Relaxed structures from a DFT study of the fcc Cu(111) / Lu-terminated CrB-type LuSi(010) junction

They can include metastable forms and reference structures, such as a clean host or a free molecule. Learned potentials proposed many of the starting structures, and made any amorphous part.

The stack (30 Cu, 10 Lu and 10 Si atoms), relaxed in r2SCAN under constraints:
50
Lattice="4.2573 0 0 0 7.5407 0 0 0 35" pbc="T T F"
Cu 1.274 0 6.5
Cu 3.402 1.257 6.5
Cu 1.274 2.514 6.5
Cu 3.402 3.77 6.5
Cu 1.274 5.027 6.5
Cu 3.402 6.284 6.5
Cu 2.722 0 8.589
Cu 0.593 1.257 8.589
Cu 2.722 2.514 8.589
Cu 0.593 3.77 8.589
Cu 2.722 5.027 8.589
Cu 0.593 6.284 8.589
Cu 2.05 1.244 10.596
Cu 2.045 3.763 10.581
Cu 2.051 6.287 10.595
Cu 4.144 2.515 10.788
Cu 4.143 5.017 10.785
Cu 4.156 7.537 10.78
Cu 1.593 2.5 12.589
Cu 1.593 5.013 12.581
Cu 1.591 7.529 12.638
Cu 3.709 1.263 13.037
Cu 3.706 6.253 13.043
Cu 3.707 3.759 13.17
Cu 1.547 3.76 14.619
Cu 1.532 1.281 14.709
Cu 1.533 6.226 14.693
Cu 3.658 7.528 15.2
Cu 3.665 2.475 15.493
Cu 3.664 5.036 15.517
Lu 1.527 3.694 17.242
Lu 1.525 7.454 17.191
Si 3.654 1.819 17.827
Si 3.655 5.56 17.859
Si 3.656 7.463 19.392
Si 3.656 3.686 19.463
Lu 1.527 1.798 20.028
Lu 1.527 5.581 20.033
Lu 3.655 3.69 22.299
Lu 3.655 7.46 22.275
Si 1.526 1.802 22.903
Si 1.526 5.577 22.905
Si 1.527 3.69 24.508
Si 1.527 7.46 24.508
Lu 3.655 1.805 25.119
Lu 3.655 5.575 25.119
Lu 1.527 3.69 27.371
Lu 1.527 7.46 27.371
Si 3.655 1.805 27.982
Si 3.655 5.575 27.982

The stack (30 Cu, 10 Lu and 10 Si atoms), relaxed in r2SCAN under constraints:
50
Lattice="4.2573 0 0 0 7.5407 0 0 0 35" pbc="T T F"
Cu 1.274 0 6.5
Cu 3.402 1.257 6.5
Cu 1.274 2.514 6.5
Cu 3.402 3.77 6.5
Cu 1.274 5.027 6.5
Cu 3.402 6.284 6.5
Cu 2.722 0 8.589
Cu 0.593 1.257 8.589
Cu 2.722 2.514 8.589
Cu 0.593 3.77 8.589
Cu 2.722 5.027 8.589
Cu 0.593 6.284 8.589
Cu 4.174 2.499 10.578
Cu 4.176 5.035 10.579
Cu 4.179 7.537 10.589
Cu 2.023 1.258 10.805
Cu 2.01 3.767 10.81
Cu 2.025 6.279 10.803
Cu 3.769 1.239 12.618
Cu 3.772 3.76 12.561
Cu 3.769 6.282 12.62
Cu 1.63 2.511 13.133
Cu 1.629 5.011 13.13
Cu 1.63 7.532 13.062
Cu 3.729 2.538 14.632
Cu 3.731 4.978 14.636
Cu 3.724 7.531 14.75
Cu 1.595 6.293 15.347
Cu 1.594 1.227 15.358
Cu 1.6 3.761 15.552
Lu 3.716 1.933 17.215
Lu 3.717 5.634 17.213
Si 1.588 0.013 17.669
Si 1.588 3.783 17.908
Si 1.587 1.875 19.406
Si 1.588 5.693 19.402
Lu 3.717 0.013 19.988
Lu 3.717 3.784 20.027
Lu 1.601 1.893 22.262
Lu 1.601 5.669 22.261
Si 3.73 0.01 22.873
Si 3.73 3.78 22.886
Si 3.73 1.895 24.482
Si 3.73 5.666 24.482
Lu 1.602 0.01 25.093
Lu 1.602 3.78 25.093
Lu 3.73 1.895 27.346
Lu 3.73 5.666 27.346
Si 1.602 0.01 27.957
Si 1.602 3.78 27.957

The stack (27 Cu, 10 Lu and 10 Si atoms), relaxed in r2SCAN under constraints:
47
Lattice="4.2573 0 0 0 7.5407 0 0 0 35" pbc="T T F"
Cu 1.274 0 6.5
Cu 3.402 1.257 6.5
Cu 1.274 2.514 6.5
Cu 3.402 3.77 6.5
Cu 1.274 5.027 6.5
Cu 3.402 6.284 6.5
Cu 2.722 0 8.589
Cu 0.593 1.257 8.589
Cu 2.722 2.514 8.589
Cu 0.593 3.77 8.589
Cu 2.722 5.027 8.589
Cu 0.593 6.284 8.589
Cu 4.178 0.01 10.559
Cu 4.176 2.508 10.575
Cu 4.179 5.006 10.559
Cu 2.032 6.278 10.828
Cu 2.034 1.258 10.883
Cu 2.035 3.757 10.884
Cu 3.965 1.259 12.636
Cu 3.966 3.748 12.636
Cu 3.958 6.274 12.552
Cu 1.827 5.026 13.147
Cu 1.827 7.52 13.148
Cu 1.833 2.503 13.293
Cu 3.951 5.079 14.631
Cu 3.952 7.468 14.632
Cu 3.958 2.503 14.748
Lu 1.822 0.709 16.145
Lu 1.821 4.303 16.146
Si 3.95 6.276 16.768
Si 3.95 2.506 17.014
Si 3.951 0.594 18.461
Si 3.95 4.417 18.46
Lu 1.822 6.276 19.003
Lu 1.822 2.506 19.063
Lu 3.95 0.612 21.306
Lu 3.95 4.4 21.306
Si 1.821 2.506 21.928
Si 1.821 6.276 21.908
Si 1.822 0.621 23.524
Si 1.822 4.391 23.524
Lu 3.95 2.506 24.135
Lu 3.95 6.276 24.135
Lu 1.822 0.621 26.387
Lu 1.822 4.391 26.387
Si 3.95 2.506 26.998
Si 3.95 6.276 26.998

The stack (29 Cu, 10 Lu and 10 Si atoms), relaxed in r2SCAN under constraints:
49
Lattice="4.2573 0 0 0 7.5407 0 0 0 35" pbc="T T F"
Cu 1.274 0 6.5
Cu 3.402 1.257 6.5
Cu 1.274 2.514 6.5
Cu 3.402 3.77 6.5
Cu 1.274 5.027 6.5
Cu 3.402 6.284 6.5
Cu 2.722 0 8.589
Cu 0.593 1.257 8.589
Cu 2.722 2.514 8.589
Cu 0.593 3.77 8.589
Cu 2.722 5.027 8.589
Cu 0.593 6.284 8.589
Cu 4.161 2.499 10.644
Cu 4.162 5.028 10.646
Cu 2.045 1.231 10.706
Cu 2.026 3.765 10.658
Cu 2.045 6.297 10.712
Cu 4.191 7.533 10.667
Cu 3.533 1.198 12.739
Cu 1.327 2.483 12.725
Cu 3.478 3.756 12.678
Cu 1.329 5.028 12.727
Cu 3.536 6.312 12.742
Cu 1.417 7.527 13.011
Cu 2.772 2.422 14.626
Cu 2.774 5.086 14.629
Cu 0.637 3.754 14.849
Cu 0.634 1.263 15.046
Cu 0.634 6.246 15.044
Lu 2.752 7.521 16.557
Lu 2.745 3.75 16.926
Si 0.619 1.841 17.375
Si 0.619 5.66 17.373
Si 0.618 3.751 18.974
Si 0.619 7.521 18.963
Lu 2.748 1.832 19.576
Lu 2.748 5.669 19.576
Lu 0.617 3.751 21.832
Lu 0.617 7.521 21.823
Si 2.746 1.868 22.447
Si 2.746 5.634 22.447
Si 2.747 3.751 24.05
Si 2.747 7.521 24.05
Lu 0.618 1.866 24.661
Lu 0.618 5.636 24.661
Lu 2.747 3.751 26.913
Lu 2.747 7.521 26.913
Si 0.618 1.866 27.524
Si 0.618 5.636 27.524

The stack (28 Cu, 10 Lu and 10 Si atoms), relaxed in r2SCAN under constraints:
48
Lattice="4.2573 0 0 0 7.5407 0 0 0 35" pbc="T T F"
Cu 1.274 0 6.5
Cu 3.402 1.257 6.5
Cu 1.274 2.514 6.5
Cu 3.402 3.77 6.5
Cu 1.274 5.027 6.5
Cu 3.402 6.284 6.5
Cu 2.722 0 8.589
Cu 0.593 1.257 8.589
Cu 2.722 2.514 8.589
Cu 0.593 3.77 8.589
Cu 2.722 5.027 8.589
Cu 0.593 6.284 8.589
Cu 4.176 5.003 10.65
Cu 2.031 6.277 10.64
Cu 4.175 0.01 10.651
Cu 2.057 1.271 10.686
Cu 4.198 2.506 10.714
Cu 2.058 3.743 10.685
Cu 3.486 6.268 12.649
Cu 1.377 0.034 12.706
Cu 1.375 4.963 12.708
Cu 3.519 1.258 12.798
Cu 3.518 3.739 12.8
Cu 1.368 2.498 12.98
Cu 0.706 6.271 14.579
Cu 2.85 5.028 14.76
Cu 2.849 7.513 14.759
Cu 2.962 2.501 14.903
Lu 0.754 0.727 16.426
Lu 0.755 4.274 16.426
Si 2.889 6.27 16.915
Si 2.887 2.501 17.199
Si 2.891 0.583 18.659
Si 2.892 4.418 18.659
Lu 0.76 6.27 19.235
Lu 0.76 2.5 19.286
Lu 2.875 0.606 21.515
Lu 2.876 4.394 21.515
Si 0.746 2.5 22.143
Si 0.746 6.27 22.126
Si 0.745 0.615 23.738
Si 0.745 4.385 23.738
Lu 2.873 2.5 24.349
Lu 2.873 6.27 24.349
Lu 0.745 0.615 26.602
Lu 0.745 4.385 26.602
Si 2.873 2.5 27.213
Si 2.873 6.27 27.213

One of the parted halves (30 Cu atoms), relaxed in r2SCAN with the first 12 atoms held:
30
Lattice="4.2573 0 0 0 7.5407 0 0 0 35" pbc="T T F"
Cu 1.274 0 6.5
Cu 3.402 1.257 6.5
Cu 1.274 2.514 6.5
Cu 3.402 3.77 6.5
Cu 1.274 5.027 6.5
Cu 3.402 6.284 6.5
Cu 2.722 0 8.589
Cu 0.593 1.257 8.589
Cu 2.722 2.514 8.589
Cu 0.593 3.77 8.589
Cu 2.722 5.027 8.589
Cu 0.593 6.284 8.589
Cu 2.045 1.245 10.669
Cu 4.175 2.503 10.669
Cu 2.046 3.76 10.669
Cu 4.174 5.017 10.668
Cu 2.045 6.273 10.668
Cu 4.175 7.529 10.668
Cu 3.498 1.235 12.752
Cu 1.37 2.492 12.752
Cu 3.498 3.75 12.751
Cu 1.37 5.006 12.752
Cu 3.499 6.263 12.751
Cu 1.37 7.52 12.751
Cu 0.686 1.239 14.823
Cu 2.815 2.496 14.823
Cu 0.686 3.751 14.824
Cu 2.816 5.009 14.823
Cu 0.689 6.266 14.824
Cu 2.816 7.523 14.823

One of the parted halves (10 Lu and 10 Si atoms), relaxed in r2SCAN with the first 8 atoms held:
20
Lattice="4.2573 0 0 0 7.5407 0 0 0 35" pbc="T T F"
Si 3.73 1.895 24.482
Si 3.73 5.666 24.482
Lu 1.602 0.01 25.093
Lu 1.602 3.78 25.093
Lu 3.73 1.895 27.346
Lu 3.73 5.666 27.346
Si 1.602 0.01 27.957
Si 1.602 3.78 27.957
Lu 3.732 1.896 17.293
Lu 3.732 5.667 17.292
Si 1.603 0.011 17.732
Si 1.602 3.782 17.728
Si 1.603 1.897 19.387
Si 1.603 5.666 19.39
Lu 3.731 0.011 20.015
Lu 3.731 3.782 20.015
Lu 1.602 1.895 22.255
Lu 1.602 5.665 22.256
Si 3.73 0.01 22.887
Si 3.73 3.78 22.886
